Relaxed crystal structures

GeTe (R3m), relaxed in r2SCAN:
{"group": "R3m", "cell": {"a": 4.187, "c": 11.058}, "sites": [["Ge", "3a", 0, 0, 0.237], ["Te", "3a", 0, 0, 0.7734]]}

SnGeTe2 (R3m), relaxed in r2SCAN:
{"group": "R3m", "cell": {"a": 4.331, "c": 22.511}, "sites": [["Ge", "3a", 0, 0, 0], ["Sn", "3a", 0, 0, 0.4998], ["Te", "3a", 0, 0, 0.7291], ["Te", "3a", 0, 0, 0.2401]]}

Sn3GeTe4 (R3m), relaxed in r2SCAN:
{"group": "R3m", "cell": {"a": 4.41, "c": 44.996}, "sites": [["Ge", "3a", 0, 0, 0], ["Sn", "3a", 0, 0, 0.747], ["Sn", "3a", 0, 0, 0.4996], ["Sn", "3a", 0, 0, 0.2523], ["Te", "3a", 0, 0, 0.3646], ["Te", "3a", 0, 0, 0.117], ["Te", "3a", 0, 0, 0.8696], ["Te", "3a", 0, 0, 0.6222]]}

GeSb2Te4 (R-3m), relaxed in r2SCAN:
{"group": "R-3m", "cell": {"a": 4.282, "c": 42.377}, "sites": [["Ge", "3a", 0, 0, 0], ["Sb", "6c", 0, 0, 0.4208], ["Te", "6c", 0, 0, 0.1275], ["Te", "6c", 0, 0, 0.2935]]}

Pb4GeTe5 (R3m), relaxed in r2SCAN:
{"group": "R3m", "cell": {"a": 4.526, "c": 56.567}, "sites": [["Ge", "3a", 0, 0, 0], ["Pb", "3a", 0, 0, 0.3968], ["Pb", "3a", 0, 0, 0.799], ["Pb", "3a", 0, 0, 0.2012], ["Pb", "3a", 0, 0, 0.6035], ["Te", "3a", 0, 0, 0.6922], ["Te", "3a", 0, 0, 0.0949], ["Te", "3a", 0, 0, 0.4971], ["Te", "3a", 0, 0, 0.8993], ["Te", "3a", 0, 0, 0.3018]]}

Sn2GeTe3 (P3m1), relaxed in r2SCAN:
{"group": "P3m1", "cell": {"a": 4.383, "c": 11.253}, "sites": [["Ge", "1a", 0, 0, 0], ["Sn", "1c", "2/3", "1/3", 0.3248], ["Sn", "1b", "1/3", "2/3", 0.6727], ["Te", "1b", "1/3", "2/3", 0.1246], ["Te", "1a", 0, 0, 0.4714], ["Te", "1c", "2/3", "1/3", 0.8193]]}

Sn2GeTe3 (Pnma), relaxed in r2SCAN:
{"group": "Pnma", "cell": {"a": 12.287, "b": 12.963, "c": 4.887}, "sites": [["Ge", "4c", 0.1383, 0.25, 0.1177], ["Sn", "8d", 0.1172, 0.5813, 0.1071], ["Te", "4c", 0.8585, 0.25, 0.4819], ["Te", "8d", 0.8539, 0.5908, 0.4997]]}

Sn2GeTe3 (P31), relaxed in r2SCAN:
{"group": "P3_1", "cell": {"a": 7.608, "c": 11.325}, "sites": [["Ge", "3a", 0.7778, 0.8913, 0.014], ["Sn", "3a", 0.1118, 0.5524, -0.0018], ["Sn", "3a", 0.4498, 0.2268, -0.0018], ["Te", "3a", 0.456, 0.8894, 0.1403], ["Te", "3a", 0.782, 0.5715, 0.1416], ["Te", "3a", 0.101, 0.2088, 0.1397]]}
